Relaxed structures from a DFT study of interstitial H near the interface of monoclinic HfO2(001) on amorphous SiO2

They can include metastable forms and reference structures, such as a clean host or a free molecule. Learned potentials proposed many of the starting structures, and made any amorphous part.

A periodic cell (HHf100O356Si78, charge -1), relaxed in HSE06:
535
Lattice="11.5873 11.5557 0 -11.3424 11.5557 0 0 0 26.6217" pbc="T T T"
O 0.645 15.611 0.042
O -0.703 1.643 0.077
O 0.582 4.051 0.127
O 2.871 8.626 0.105
O -3.518 8.839 0.11
O 7.913 8.798 0.087
O 3.464 11.315 0.103
O -0.857 13.36 0.103
O 2.964 20.155 0.06
O 1.183 6.724 0.215
O 1.261 18.253 0.169
O -5.201 15.66 0.312
O 6.268 15.698 0.308
O 0.58 9.308 0.506
O 2.906 13.847 0.512
O -1.691 16.837 0.527
O 0.688 20.822 0.511
O -1.823 5.277 0.59
O 7.647 11.831 0.617
Hf -5.876 11.441 0.72
Hf 5.761 11.427 0.666
O -3.969 11.833 0.657
O -6.012 7.017 0.752
O 5.42 7.016 0.841
Hf 3.668 18.337 0.94
Hf -1.363 20.567 0.94
Hf 3.504 6.767 1.006
Hf -1.467 9.002 0.967
Hf 0.895 13.779 1.219
Hf -3.606 16.045 1.234
Hf 1.029 2.247 1.336
Hf -3.715 4.488 1.251
Hf -2.271 12.346 1.405
Hf 9.355 12.377 1.363
Hf 4.847 14.742 1.388
Hf -9.09 10.098 1.51
Hf -6.608 14.765 1.541
Hf 0.149 5.584 1.628
Hf 2.426 10.105 1.555
O -8.398 13.794 1.588
Hf 0.242 17.133 1.574
Hf -4.64 7.986 1.679
Hf 6.816 8.006 1.687
O -10.231 11.777 1.736
O 1.321 11.87 1.778
O -3.026 14.248 1.812
O 8.486 14.251 1.776
O 3.745 16.456 1.757
O 3.625 4.918 1.858
O -5.591 9.72 1.882
O 5.865 9.767 1.891
O -0.829 7.359 2.014
O -0.723 18.903 1.983
O -1.352 10.691 2.387
O 10.146 10.701 2.365
O -5.806 13.021 2.431
O 5.613 13.005 2.355
O -3.584 17.756 2.445
O -3.722 6.165 2.476
O -8.174 8.363 2.543
O 1.034 15.331 2.534
O 3.314 8.393 2.588
O -7.56 11.008 2.646
O -0.582 1.779 2.742
O 0.942 3.849 2.65
O -2.847 8.666 2.72
O 8.627 8.697 2.706
O -0.519 13.305 2.736
O 1.713 6.335 2.81
O 3.846 10.979 2.807
O -4.966 15.628 2.843
O 6.446 15.567 2.825
O 1.808 17.832 2.799
O 3.674 14.413 3.224
O -1.006 16.682 3.236
O -1.128 5.137 3.265
O 1.247 9.745 3.265
O -3.18 12.131 3.306
O 8.329 12.143 3.264
O 1.413 21.305 3.297
O -5.581 7.588 3.489
O 5.962 7.65 3.543
Hf -11.119 11.558 3.629
Hf 0.335 11.563 3.645
Hf -1.96 6.979 3.717
Hf -6.633 9.37 3.699
Hf 7.301 13.842 3.675
Hf -4.203 13.862 3.71
O -7.387 14.658 3.711
Hf 2.746 16.179 3.682
Hf -1.848 18.539 3.69
Hf 2.667 4.656 3.771
Hf 4.853 9.381 3.756
Hf 4.101 12.62 4.034
Hf -7.383 12.669 3.993
Hf 1.786 7.959 4.136
Hf -2.8 10.305 4.094
Hf 8.68 10.326 4.075
Hf 1.9 19.486 4.117
Hf -0.575 3.361 4.171
Hf -5.14 5.695 4.175
Hf -0.484 14.915 4.152
Hf -5.012 17.286 4.181
O -9.408 12.45 4.334
O -4.813 10.037 4.447
O 2.06 12.355 4.412
O -2.595 3.06 4.503
O 4.331 5.621 4.462
O 6.67 10.091 4.451
O -2.477 14.607 4.516
O 4.45 16.946 4.473
O -0.113 19.128 4.547
O -0.227 7.58 4.571
O -0.92 10.564 5.042
O 10.554 10.557 5.031
O 6.002 12.898 5.029
O -3.242 5.947 5.127
O -7.815 8.256 5.141
O -5.462 12.863 5.062
O 1.433 15.199 5.095
O -3.11 17.505 5.118
O 1.335 3.639 5.163
O 3.653 8.296 5.179
O -0.307 1.471 5.341
O -7.115 10.738 5.28
O -0.187 13.03 5.335
O 2.069 6.087 5.424
O -2.505 8.395 5.376
O 4.397 10.752 5.362
O -4.738 15.351 5.387
O 6.74 15.354 5.39
O 2.194 17.633 5.4
O -2.384 19.957 5.364
O 1.37 8.993 5.931
O -3.187 11.292 5.931
O 8.298 11.325 5.914
O 3.726 13.615 5.902
O 1.493 20.497 5.923
O -0.953 4.392 5.976
O -5.504 6.601 6.047
O -7.738 13.441 6.016
O -0.837 15.941 5.961
O 5.985 6.587 6.098
Hf 1.6 1.747 6.292
Hf -2.97 4.071 6.343
Hf -0.602 8.631 6.341
Hf -5.2 10.987 6.261
Hf 6.304 10.985 6.293
Hf 1.719 13.307 6.275
Hf -2.861 15.626 6.338
Hf -0.484 20.185 6.324
Hf 3.951 6.396 6.381
Hf 4.056 17.925 6.36
Hf -8.358 9.663 6.714
Hf -1.442 11.984 6.702
Hf 10.039 11.987 6.702
Hf -6.039 14.307 6.694
Hf 5.45 14.326 6.709
Hf 0.786 5.072 6.805
Hf -3.763 7.364 6.787
Hf 3.118 9.682 6.752
Hf 0.898 16.63 6.777
Hf -3.621 18.925 6.791
O -9.395 11.409 6.991
O 2.144 11.466 7.046
O 4.314 4.522 7.084
O -4.756 9.135 7.091
O 6.727 9.144 7.101
O -2.377 13.799 7.125
O 9.1 13.804 7.134
O 4.493 16.103 7.139
O -0.145 6.866 7.242
O -0.033 18.416 7.224
O -0.584 10.292 7.642
O -0.467 21.84 7.637
O 1.659 3.355 7.741
O -5.128 12.613 7.661
O 6.34 12.626 7.657
O 1.779 14.921 7.708
O -2.888 5.669 7.777
O -7.46 7.967 7.753
O 4.011 7.986 7.779
O -2.762 17.225 7.767
O -6.691 10.539 7.894
O 4.798 10.538 7.937
O 0.227 12.858 7.944
O 0.108 1.3 7.956
O 2.457 5.938 8.048
O -2.107 8.203 8.036
O -4.319 15.198 7.981
O 7.152 15.194 7.995
O 2.574 17.483 8.031
O -1.979 19.76 8.037
O 2.015 9.318 8.514
O 8.953 11.648 8.516
O -2.509 11.65 8.519
O 4.41 14.001 8.536
O 2.149 20.868 8.503
O -0.3 4.718 8.634
O -7.01 14.03 8.568
O -0.179 16.273 8.616
O -4.799 7.046 8.678
O 6.69 7.061 8.694
Hf -5.798 8.819 8.914
Hf 5.679 8.822 8.939
Hf -10.376 11.112 8.859
Hf 1.088 11.127 8.869
Hf -3.439 13.438 8.885
Hf 8.041 13.44 8.897
Hf 3.327 4.218 8.967
Hf 3.447 15.773 8.963
Hf -1.23 6.522 9.068
Hf -1.107 18.073 9.06
Hf -2.086 9.846 9.349
Hf -6.633 12.166 9.264
Hf 4.831 12.168 9.281
Hf 0.167 2.898 9.38
Hf -4.36 5.217 9.433
Hf 9.384 9.848 9.352
Hf 0.283 14.458 9.364
Hf -4.235 16.774 9.418
Hf 2.615 19.117 9.439
Hf 2.494 7.569 9.454
O -8.639 11.854 9.623
O -4.073 9.543 9.72
O 7.401 9.552 9.734
O 2.834 11.824 9.665
O -6.244 16.49 9.836
O -1.823 2.448 9.875
O 0.532 7.116 9.925
O -1.705 14.003 9.858
O 5.221 16.458 9.86
O 0.653 18.668 9.914
O -0.209 10.143 10.197
O -4.75 12.4 10.248
O -0.083 21.696 10.196
O 2.03 3.192 10.315
O 6.714 12.41 10.253
O 2.144 14.743 10.301
O -2.501 5.386 10.406
O -7.039 7.746 10.383
O 4.43 7.753 10.394
O -2.377 16.931 10.381
O -6.333 10.238 10.487
O 5.146 10.24 10.516
O 0.59 12.555 10.545
O -4.012 14.855 10.517
O 7.463 14.858 10.534
O 0.47 0.998 10.553
O 2.836 5.609 10.637
O 2.956 17.161 10.63
O -1.768 7.914 10.739
O -1.645 19.462 10.741
O 2.111 8.84 11.115
O -2.495 10.949 11.136
O 8.977 10.96 11.141
O -7.02 13.164 11.065
O 4.444 13.187 11.068
O 2.231 20.383 11.102
O -0.09 15.431 11.248
O -0.207 3.874 11.263
O -4.75 6.128 11.52
Hf -9.014 12.775 11.512
Hf 2.447 12.772 11.519
O -4.62 17.682 11.521
Hf -2.244 3.634 11.588
Hf 4.718 5.937 11.613
Hf -4.405 10.459 11.588
Hf 7.069 10.464 11.604
Hf -2.129 15.186 11.564
Hf 4.832 17.486 11.618
Hf 0.118 8.249 11.713
Hf 0.237 19.801 11.708
Hf -0.707 11.534 11.822
Hf 10.764 11.536 11.833
Hf -5.212 13.756 11.779
Hf 6.256 13.764 11.791
Hf -7.612 9.462 11.877
Hf 3.856 9.473 11.896
Hf 1.56 4.596 12.032
Hf 1.675 16.151 12.023
O -8.464 11.13 12.309
O 3.025 11.149 12.344
Hf -3.052 7.035 12.385
O -3.944 8.762 12.373
O 7.529 8.768 12.386
Hf -2.932 18.592 12.394
O -6.332 15.418 12.465
O 5.134 15.418 12.491
O 1.466 6.87 12.574
O 1.581 18.422 12.568
O -0.446 9.839 12.706
O -0.319 21.39 12.704
O -1.706 13.204 12.783
O 9.759 13.204 12.804
O 2.663 14.451 12.842
O 2.547 2.892 12.85
O -4.14 12.227 12.868
O 7.324 12.232 12.878
O -7.468 7.713 12.994
O 4.01 7.711 12.995
O -3.727 14.626 13.025
O 7.739 14.63 13.043
O -2.11 4.941 13.098
O -6.022 10.517 13.068
O 5.453 10.509 13.088
O -2.001 16.506 13.063
O -0.979 7.07 13.188
O -10.654 12.208 13.167
O 0.806 12.202 13.153
O -0.859 18.625 13.199
O 3.297 5.389 13.266
O 3.409 16.948 13.267
Si -7.337 14.678 13.532
Si 4.117 14.668 13.538
Si 2.725 6.879 13.583
O -6.554 13.17 13.592
O 4.9 13.161 13.601
Si -3.094 13.26 13.626
Si 8.369 13.261 13.645
O 0.591 16.331 13.648
Si 2.834 18.438 13.584
O 0.48 4.782 13.66
Si -0.873 5.579 13.947
Si -0.767 17.121 13.929
Si -6.311 11.62 14.218
Si 5.145 11.612 14.23
O 1.603 9.81 14.262
O 1.715 21.372 14.278
O -3.399 6.923 14.368
O -3.279 18.474 14.377
Si -10.649 11.274 14.474
Si 0.813 11.263 14.458
O -7.414 15.095 15.046
O 2.316 7.395 15.063
O -0.689 10.99 15.055
O 10.774 11.005 15.059
O -7.556 11.091 15.058
O 3.912 11.065 15.076
O 4.008 15.075 15.053
O 2.415 18.955 15.062
O -3.143 13.235 15.249
O 8.309 13.233 15.27
O -5.205 11.799 15.37
O 6.251 11.797 15.381
Si 1.617 8.784 15.528
O -0.982 16.862 15.519
Si 1.742 20.351 15.547
O -1.047 5.371 15.55
O -2.505 9.08 15.592
O 8.973 9.083 15.563
O -9.85 11.942 15.739
O 1.613 11.942 15.717
Si -3.249 7.634 15.786
Si -3.101 19.193 15.789
O 0.072 8.616 15.94
Si -1.107 9.742 16.01
O 0.206 20.214 16.013
Si -0.994 21.322 16.023
Si -4.443 12.93 16.216
Si 7 12.933 16.23
Si -8.563 11.125 16.301
Si 2.883 11.116 16.3
O -4.707 7.832 16.433
O -5.336 14.278 16.444
O 6.108 14.285 16.434
O 6.799 7.817 16.474
Si -6.724 15.131 16.49
Si 4.715 15.126 16.489
O -8.972 9.587 16.669
O 2.452 9.584 16.673
O 4.793 5.143 16.813
O 4.886 16.696 16.798
O -2.459 6.845 16.992
O -2.268 18.428 16.982
Si -1.217 5.822 17.091
Si -1.084 17.338 17.056
O -1.189 10.292 17.509
O 10.187 10.342 17.505
O -7.815 14.51 17.493
O 3.637 14.504 17.506
O 0.327 17.989 17.501
O 0.128 6.563 17.599
O -7.93 11.87 17.572
O 3.506 11.863 17.575
O -6.895 7.682 17.69
O 4.579 7.692 17.669
O -4.103 12.306 17.665
O 7.304 12.322 17.693
Si -5.389 8.302 17.801
Si 6.091 8.286 17.827
Si 4.188 6.138 17.944
O -5.157 9.89 17.87
O 6.328 9.872 17.904
Si 4.337 17.674 17.969
O 2.603 5.99 18.096
O -1.441 4.657 18.242
O -1.357 16.203 18.224
O 2.768 17.491 18.209
Si -8.255 13.243 18.374
Si 3.178 13.236 18.375
O 1.516 1.71 18.71
Si -4.412 11.069 18.69
Si 7.015 11.082 18.725
O 1.605 13.264 18.702
Si 1.198 6.36 18.781
Si 1.31 17.861 18.768
Si -1.386 10.555 19.071
Si 10.04 10.6 19.075
O -4.807 7.703 19.204
O 6.624 7.663 19.24
O 4.916 5.66 19.301
O -2.984 10.654 19.347
O 5.153 17.191 19.273
O 8.45 10.723 19.396
O 10.861 11.935 19.438
O -0.601 11.905 19.454
O 1.35 7.705 19.643
O 1.376 19.243 19.572
Si -0.743 4.367 19.714
O 0.663 5.172 19.735
O -7.335 13.295 19.684
O 4.072 13.282 19.699
Si -0.678 15.904 19.699
O 0.724 16.714 19.742
O -5.47 11.416 19.849
Si 0.396 1.453 19.857
O -0.705 9.36 19.93
O 5.921 11.39 19.867
Si 0.496 13.008 19.857
O -0.64 20.935 19.907
O -0.423 2.824 20.024
O -0.353 14.361 19.998
Si -5.301 6.441 20.083
Si 6.097 6.401 20.104
O -4.046 5.492 20.372
O -9.682 10.079 20.368
O -4.022 16.952 20.352
Si 0.739 8.902 20.511
O 1.824 10.115 20.47
Si 0.803 20.441 20.458
Si -6.511 12.324 20.671
Si 4.926 12.348 20.692
O -1.613 16.358 20.939
O -1.655 4.853 20.963
O -10.144 12.496 21.188
O 1.299 12.547 21.206
O -6.004 6.833 21.498
O 5.435 6.776 21.543
Si -9.253 11.158 21.511
O -7.655 11.461 21.452
O 5.951 13.284 21.499
Si -3.117 5.017 21.603
Si 2.189 11.231 21.601
O 3.792 11.552 21.571
O -5.546 13.216 21.588
Si -3.073 16.511 21.584
O -6.184 15.697 22.005
O 5.361 15.762 21.991
O 0.636 19.993 22.008
O 0.556 8.463 22.061
O -3.659 15.106 22.201
O 7.876 15.145 22.159
Si -5.162 14.515 22.444
Si 6.372 14.558 22.375
Si 4.993 5.638 22.609
Si 5.155 17.261 22.578
O -3.093 17.695 22.714
O -3.156 6.17 22.765
O -9.667 10.475 22.928
O 1.694 10.602 23.031
O 3.657 17.374 23.102
O 3.514 5.796 23.162
Si 0.733 9.319 23.421
Si 0.846 20.865 23.359
O -0.579 21.444 23.824
O -5.474 5.836 23.872
O 6.174 14.014 23.894
O -5.365 17.269 23.89
Si -4.083 6.6 24.049
O -0.714 9.78 23.95
O -5.38 14.031 23.979
Si -3.996 18.084 24.022
O 7.01 8.078 24.281
O -4.37 8.163 24.294
O -1.206 12.225 24.326
O 10.015 12.298 24.337
O 1.813 16.216 24.345
O 1.594 4.83 24.399
O 8.241 10.282 24.411
O -7.79 12.768 24.398
O -0.103 14.503 24.412
O -0.009 2.822 24.47
O -3.215 10.41 24.493
Si 3.146 5.14 24.608
O 1.333 8.404 24.606
O 3.65 12.963 24.593
Si 3.323 16.708 24.551
O 1.378 19.946 24.576
Si 9.737 10.743 24.723
O -0.657 17.012 24.745
O -0.884 5.28 24.816
Si -1.682 10.745 24.795
Si -6.68 13.882 24.923
Si 4.922 13.968 24.893
O -7.453 15.289 24.932
O 4.249 15.422 24.903
O -10.368 11.952 25.037
Si -0.333 1.397 25.123
Si 0.32 4.256 25.135
Si 0.442 15.884 25.058
Si -0.25 13.136 25.212
Si 7.237 9.349 25.276
Si -4.218 9.427 25.322
O -3.213 17.533 25.331
O -3.361 6.017 25.385
Si -8.855 12.296 25.532
O 5.952 10.198 25.709
O 1.254 12.61 25.684
O 3.558 17.738 25.71
Si -1.797 6.145 25.819
O 3.493 6.121 25.785
O -5.544 10.212 25.758
Si -1.664 17.738 25.774
O -1.31 7.649 26.011
Si 2.891 12.634 25.992
O -1.223 19.251 25.977
Si 1.374 8.206 26.206
H -9.226 13.61 26.17
Si 1.462 19.739 26.171
O 9.94 10.687 26.335
O -1.527 10.744 26.41
O -6.343 13.359 26.426
O 5.339 13.377 26.361
O -8.185 11.262 26.57
